Relaxed structures: P63/m Nb3S4(10-10) on Fm-3m Co(110)

1 cell of Nb3S4(10-10) on 4 of Co(110), with [0001] along [001]; the film is strained by +3.5% and +3.3% in the plane and −2.5% along its normal. The learned potential PET-MAD placed the film on the substrate, for up to three pairs of terminations. DFT then relaxed up to 6 Å on each side of the interface, with the rest of the substrate held and the rest of the film rigid, and the same atoms of each slab alone.

The interface (40 Co, 12 Nb and 16 S atoms), relaxed in r2SCAN+rVV10:
68
Lattice="0 3.5023 0 -9.9059 0 0 0 0 40.32" pbc="T T F"
Co -8.668 1.751 6.599
Co -6.191 1.751 6.599
Co -3.715 1.751 6.599
Co -1.238 1.751 6.599
Co -7.429 0 7.837
Co -4.953 0 7.837
Co -2.477 0 7.837
Co 0 0 7.837
Co -8.668 1.751 9.076
Co -6.191 1.751 9.076
Co -3.715 1.751 9.076
Co -1.238 1.751 9.076
Co -7.429 0 10.314
Co -4.953 0 10.314
Co -2.477 0 10.314
Co 0 0 10.314
Co -8.668 1.751 11.552
Co -6.191 1.751 11.552
Co -3.715 1.751 11.552
Co -1.238 1.751 11.552
Co -9.895 0 12.794
Co -7.429 0 12.805
Co -4.952 0 12.779
Co -2.469 0 12.771
Co -6.189 1.751 14.033
Co -3.711 1.751 14.005
Co -1.224 1.751 14.016
Co -8.653 1.751 14.066
Co -4.942 3.502 15.218
Co -2.458 3.502 15.2
Co -7.405 0 15.309
Co -9.884 3.502 15.264
Co -1.219 1.751 16.436
Co -6.138 1.751 16.48
Co -3.662 1.751 16.481
Co -8.627 1.751 16.563
Co -4.815 3.502 17.583
Co -2.439 3.502 17.578
Co -9.868 3.501 17.692
Co -7.361 0 17.79
S -8.334 1.752 19.078
S -1.421 0.001 19.527
S -5.269 0.001 19.668
Nb -3.417 1.752 19.755
Nb -7.647 0.001 20.773
Nb -0.084 1.752 20.946
Nb -4.341 0.001 21.926
S -2.585 1.752 22.082
S -6.363 1.753 22.203
S -9.328 0.001 22.57
Nb -7.034 3.502 23.979
S -4.608 0.003 24.489
S -8.111 1.761 25.346
Nb -5.686 1.765 25.858
S -3.429 1.779 27.242
S -6.379 0.002 27.659
S -0.231 0.033 27.69
Nb -8.376 1.772 27.922
Nb -2.728 0.024 28.823
Nb -5.032 1.771 29.11
Nb -9.287 0.022 29.993
S -7.527 1.773 30.236
S -1.386 1.773 30.268
S -4.321 0.02 30.702
Nb -2.093 0.023 32.104
S -9.514 0.022 32.587
S -3.152 1.776 33.548
Nb -0.836 1.775 33.785

The strained slab of P63/m Nb3S4(10-10) alone (12 Nb and 16 S atoms), relaxed in r2SCAN+rVV10:
28
Lattice="0 3.5023 0 -9.9059 0 0 0 0 28" pbc="T T F"
S -8.264 1.749 6.738
S -1.415 3.501 6.996
S -4.978 3.501 7.094
Nb -3.247 1.75 7.523
Nb -7.524 3.5 8.257
Nb -0.116 1.751 8.456
Nb -4.285 3.501 9.499
S -6.285 1.751 9.722
S -2.519 1.75 9.827
S -9.259 3.501 10.007
Nb -7.069 3.499 11.516
S -4.643 0 12.026
S -8.146 1.759 12.883
Nb -5.721 1.763 13.395
S -3.465 1.777 14.779
S -6.414 0 15.197
S -0.267 0.03 15.227
Nb -8.411 1.769 15.459
Nb -2.764 0.022 16.361
Nb -5.068 1.769 16.647
Nb -9.323 0.02 17.53
S -7.562 1.771 17.773
S -1.421 1.77 17.805
S -4.356 0.017 18.239
Nb -2.128 0.021 19.641
S -9.549 0.02 20.125
S -3.188 1.773 21.085
Nb -0.871 1.773 21.322

The interface (40 Co, 12 Nb and 16 S atoms), relaxed in r2SCAN+rVV10:
68
Lattice="0 3.5023 0 -9.9059 0 0 0 0 40.32" pbc="T T F"
Co -8.668 1.751 6.645
Co -6.191 1.751 6.645
Co -3.715 1.751 6.645
Co -1.238 1.751 6.645
Co -7.429 0 7.883
Co -4.953 0 7.883
Co -2.477 0 7.883
Co 0 0 7.883
Co -8.668 1.751 9.121
Co -6.191 1.751 9.121
Co -3.715 1.751 9.121
Co -1.238 1.751 9.121
Co -7.429 0 10.359
Co -4.953 0 10.359
Co -2.477 0 10.359
Co 0 0 10.359
Co -8.668 1.751 11.598
Co -6.191 1.751 11.598
Co -3.715 1.751 11.598
Co -1.238 1.751 11.598
Co -7.426 0 12.834
Co -4.941 0 12.815
Co -9.902 0 12.852
Co -2.461 0 12.854
Co -8.66 1.751 14.092
Co -6.18 1.751 14.061
Co -3.696 1.751 14.061
Co -1.222 1.751 14.114
Co -4.923 0 15.244
Co -9.884 0 15.347
Co -7.413 0 15.292
Co -2.448 0 15.375
Co -6.176 1.751 16.525
Co -3.696 1.751 16.494
Co -8.664 1.752 16.598
Co -1.228 1.751 16.589
Co -7.367 0 17.65
Co -4.949 3.502 17.566
Co -9.787 0.002 17.733
Co -2.408 3.501 17.904
Nb -4.062 1.75 19.17
S -1.526 1.748 19.435
S -5.179 3.501 20.494
Nb -2.674 3.5 20.925
S -0.438 0.002 22.334
S -3.372 1.746 22.73
S -7.155 1.752 22.779
Nb -5.406 3.502 23.042
Nb -9.617 1.753 23.931
Nb -2.062 3.492 24.208
Nb -6.315 1.751 25.115
S -4.551 3.489 25.347
S -8.308 0.012 25.374
S -1.35 1.736 25.791
Nb -9.011 1.757 27.179
S -6.585 1.76 27.689
S -0.182 0.016 28.546
Nb -7.663 0.02 29.058
S -5.49 0.014 30.555
S -2.323 1.765 30.742
S -8.46 1.766 30.86
Nb -0.542 0.012 31.062
Nb -4.809 1.764 32.163
Nb -7.188 0.018 32.327
Nb -1.619 1.771 33.013
S -9.804 0.018 33.466
S -3.427 0.014 33.562
S -6.513 1.77 33.897

The strained slab of P63/m Nb3S4(10-10) alone (12 Nb and 16 S atoms), relaxed in r2SCAN+rVV10:
28
Lattice="0 3.5023 0 -9.9059 0 0 0 0 28" pbc="T T F"
Nb -3.43 1.744 6.628
S -1.1 1.744 6.902
S -4.669 3.495 7.829
Nb -2.187 3.495 8.322
S -9.861 3.5 9.789
S -6.659 1.746 10.198
S -2.899 1.742 10.187
Nb -4.908 3.496 10.459
Nb -9.122 1.749 11.373
Nb -1.585 3.487 11.654
Nb -5.83 1.746 12.542
S -7.823 0.007 12.801
S -4.065 3.485 12.774
S -0.865 1.731 13.218
Nb -8.525 1.752 14.606
S -6.1 1.756 15.116
S -9.603 0.011 15.973
Nb -7.178 0.016 16.485
S -5.005 0.009 17.982
S -1.837 1.76 18.169
S -7.974 1.761 18.286
Nb -0.057 0.008 18.489
Nb -4.324 1.759 19.59
Nb -6.702 0.014 19.754
Nb -1.134 1.766 20.439
S -9.319 0.013 20.893
S -2.942 0.01 20.989
S -6.028 1.765 21.323
